Relaxed structures: Cmcm ScGe(111) on P63/mmc Mg(10-10)

4 cells of ScGe(111) on 7 of Mg(10-10), with [1-10] along [1-211]; the film is strained by +1.1% and −0.6% in the plane and +0.2% along its normal. The learned potential PET-MAD placed the film on the substrate, for up to three pairs of terminations. DFT then relaxed up to 6 Å on each side of the interface, with the rest of the substrate held and the rest of the film rigid, and the same atoms of each slab alone.

The interface (40 Ge, 70 Mg and 40 Sc atoms), relaxed in r2SCAN+rVV10:
150
Lattice="-9.4253 5.2365 0 -3.1418 -10.473 0 0 0 38.4" pbc="T T F"
Mg -9.429 -6.548 6.656
Mg -6.287 -6.548 6.656
Mg -3.146 -6.548 6.656
Mg -9.429 -1.312 6.656
Mg -6.287 -1.312 6.656
Mg -3.146 -1.312 6.656
Mg -9.429 3.925 6.656
Mg -4.717 -9.166 7.42
Mg -11 -3.93 7.42
Mg -7.858 -3.93 7.42
Mg -4.717 -3.93 7.42
Mg -1.575 -3.93 7.42
Mg -7.858 1.307 7.42
Mg -4.717 1.307 7.42
Mg -7.857 -6.546 9.346
Mg -4.716 -6.546 9.346
Mg -10.999 -1.31 9.346
Mg -7.857 -1.31 9.346
Mg -4.716 -1.31 9.346
Mg -1.574 -1.31 9.346
Mg -7.857 3.927 9.346
Mg -3.144 -9.163 10.198
Mg -9.427 -3.927 10.198
Mg -6.285 -3.927 10.198
Mg -3.144 -3.927 10.198
Mg -9.427 1.31 10.198
Mg -6.285 1.31 10.198
Mg -3.144 1.31 10.198
Mg -9.425 -6.546 12.052
Mg -6.284 -6.546 12.052
Mg -3.142 -6.546 12.052
Mg -9.425 -1.309 12.052
Mg -6.284 -1.309 12.052
Mg -3.142 -1.309 12.052
Mg -9.425 3.927 12.052
Mg -4.713 -9.164 12.959
Mg -10.996 -3.927 12.959
Mg -7.854 -3.927 12.959
Mg -4.713 -3.927 12.959
Mg -1.571 -3.927 12.959
Mg -7.854 1.309 12.959
Mg -4.713 1.309 12.959
Mg -7.88 -6.55 14.829
Mg -11.026 -1.299 14.803
Mg -7.835 -1.302 14.763
Mg -7.854 3.925 14.849
Mg -4.736 -6.49 14.865
Mg -4.666 -1.312 14.936
Mg -1.555 -1.34 14.902
Mg -3.194 -9.138 15.616
Mg -9.444 -3.94 15.575
Mg -6.321 -3.913 15.596
Mg -6.283 1.318 15.613
Mg -3.079 1.33 15.587
Mg -3.111 -3.952 15.738
Mg -9.403 1.291 15.663
Mg -9.403 -1.366 17.433
Mg -6.429 -6.573 17.648
Mg -3.226 -6.467 17.711
Mg -6.265 -1.382 17.684
Mg -9.299 3.832 17.71
Mg -3.01 -1.61 17.928
Mg -4.592 1.105 18.046
Mg -11.062 -3.8 18.082
Mg -4.949 -3.96 18.215
Mg -7.969 -3.87 18.173
Mg -9.454 -6.601 18.272
Mg -7.729 1.085 18.26
Mg -1.317 -4.208 18.421
Mg -4.723 -9.181 18.487
Ge -4.899 -6.081 20.086
Ge -1.109 -2.072 20.165
Ge -9.622 -3.526 20.316
Ge -5.838 0.49 20.295
Sc -7.248 -7.721 20.543
Sc -8.085 -1.234 20.462
Sc -11.974 -5.185 20.575
Sc -3.325 -3.784 20.635
Sc -2.173 -6.929 20.96
Ge -5.345 -1.99 20.967
Sc -3.058 -0.306 21.021
Ge -4.48 -8.556 21.14
Ge -9.219 -5.925 21.123
Sc -6.865 -4.328 21.062
Ge -10.002 0.628 21.093
Sc -7.757 2.301 21.1
Ge -6.403 -8.494 22.996
Sc -4.746 -6.224 23.01
Ge -11.111 -5.89 23.022
Ge -2.461 -4.59 23.014
Sc -0.852 -2.295 23.04
Ge -7.159 -1.956 22.961
Sc -9.459 -3.607 23.082
Sc -5.556 0.339 23.075
Sc -3.563 -9.252 23.683
Sc -8.272 -6.631 23.688
Sc -4.362 -2.704 23.66
Sc -9.062 -0.1 23.671
Ge -6.615 -4.367 23.802
Ge -11.338 -1.76 23.781
Ge -2.715 -0.436 23.791
Ge -7.422 2.185 23.821
Ge -3.808 -6.919 25.6
Ge -8.52 -4.301 25.6
Ge -4.593 -0.373 25.6
Ge -9.306 2.245 25.6
Sc -6.092 -8.562 25.723
Sc -10.804 -5.944 25.723
Sc -2.165 -4.635 25.723
Sc -6.877 -2.017 25.723
Sc -5.68 -5.052 26.329
Sc -10.393 -2.434 26.329
Sc -1.753 -1.125 26.329
Sc -6.466 1.493 26.329
Ge -3.253 -9.315 26.453
Ge -7.966 -6.697 26.453
Ge -4.038 -2.769 26.453
Ge -8.751 -0.151 26.453
Ge -5.128 -9.237 28.247
Ge -9.84 -6.619 28.247
Ge -5.913 -2.691 28.247
Ge -10.626 -0.073 28.247
Sc -3.48 -6.965 28.379
Sc -8.193 -4.347 28.379
Sc -4.266 -0.42 28.379
Sc -8.978 2.199 28.379
Sc -6.995 -7.382 28.969
Sc -11.708 -4.764 28.969
Sc -3.068 -3.454 28.969
Sc -7.78 -0.836 28.969
Ge -5.378 -5.092 29.052
Ge -10.091 -2.474 29.052
Ge -1.451 -1.164 29.052
Ge -6.164 1.454 29.052
Sc -4.805 -9.237 30.987
Ge -2.449 -7.694 31.042
Sc -9.518 -6.619 30.987
Ge -7.162 -5.076 31.042
Sc -5.59 -2.691 30.987
Ge -3.235 -1.148 31.042
Sc -10.303 -0.073 30.987
Ge -7.947 1.47 31.042
Sc -4.46 -5.813 31.499
Sc -9.172 -3.195 31.499
Sc -5.245 0.733 31.499
Sc -9.958 3.351 31.499
Ge -6.823 -7.476 31.807
Ge -11.536 -4.858 31.807
Ge -2.896 -3.549 31.807
Ge -7.609 -0.93 31.807

The strained slab of Cmcm ScGe(111) alone (40 Ge and 40 Sc atoms), relaxed in r2SCAN+rVV10:
80
Lattice="-9.4253 5.2365 0 -3.1418 -10.473 0 0 0 25.6" pbc="T T F"
Ge -4.92 -6.135 7.006
Ge -9.633 -3.516 7.006
Ge -0.993 -2.208 7.006
Ge -5.706 0.411 7.006
Sc -7.286 -7.787 7.327
Sc -11.999 -5.168 7.327
Sc -3.359 -3.859 7.327
Sc -8.072 -1.241 7.327
Ge -4.583 -8.531 7.73
Ge -9.296 -5.912 7.73
Ge -5.369 -1.985 7.73
Ge -10.081 0.633 7.73
Sc -2.226 -6.976 7.846
Sc -6.939 -4.357 7.846
Sc -3.011 -0.43 7.846
Sc -7.724 2.188 7.846
Ge -6.377 -8.488 9.772
Sc -4.756 -6.203 9.833
Ge -11.089 -5.87 9.772
Ge -2.449 -4.561 9.772
Sc -9.469 -3.584 9.833
Sc -0.829 -2.275 9.833
Ge -7.162 -1.942 9.772
Sc -5.542 0.343 9.833
Sc -3.563 -9.238 10.438
Sc -8.276 -6.62 10.438
Sc -4.349 -2.693 10.438
Sc -9.061 -0.075 10.438
Ge -6.627 -4.35 10.571
Ge -11.34 -1.732 10.571
Ge -2.7 -0.422 10.571
Ge -7.413 2.196 10.571
Ge -3.788 -6.901 12.372
Ge -8.5 -4.283 12.372
Ge -4.573 -0.356 12.372
Ge -9.286 2.263 12.372
Sc -6.072 -8.545 12.496
Sc -10.785 -5.926 12.496
Sc -2.145 -4.617 12.496
Sc -6.857 -1.999 12.496
Sc -5.661 -5.034 13.102
Sc -10.373 -2.416 13.102
Sc -1.733 -1.107 13.102
Sc -6.446 1.511 13.102
Ge -3.233 -9.297 13.226
Ge -7.946 -6.679 13.226
Ge -4.019 -2.751 13.226
Ge -8.731 -0.133 13.226
Ge -5.108 -9.219 15.02
Ge -9.82 -6.601 15.02
Ge -5.893 -2.674 15.02
Ge -10.606 -0.055 15.02
Sc -3.46 -6.948 15.151
Sc -8.173 -4.329 15.151
Sc -4.246 -0.402 15.151
Sc -8.958 2.216 15.151
Sc -6.975 -7.364 15.742
Sc -11.688 -4.746 15.742
Sc -3.048 -3.437 15.742
Sc -7.761 -0.818 15.742
Ge -5.358 -5.074 15.824
Ge -10.071 -2.456 15.824
Ge -1.431 -1.147 15.824
Ge -6.144 1.471 15.824
Sc -4.785 -9.219 17.76
Ge -2.429 -7.676 17.814
Sc -9.498 -6.601 17.76
Ge -7.142 -5.058 17.814
Sc -5.571 -2.674 17.76
Ge -3.215 -1.13 17.814
Sc -10.283 -0.055 17.76
Ge -7.928 1.488 17.814
Sc -4.44 -5.795 18.271
Sc -9.153 -3.177 18.271
Sc -5.225 0.751 18.271
Sc -9.938 3.369 18.271
Ge -6.803 -7.458 18.579
Ge -11.516 -4.84 18.579
Ge -2.876 -3.531 18.579
Ge -7.589 -0.913 18.579
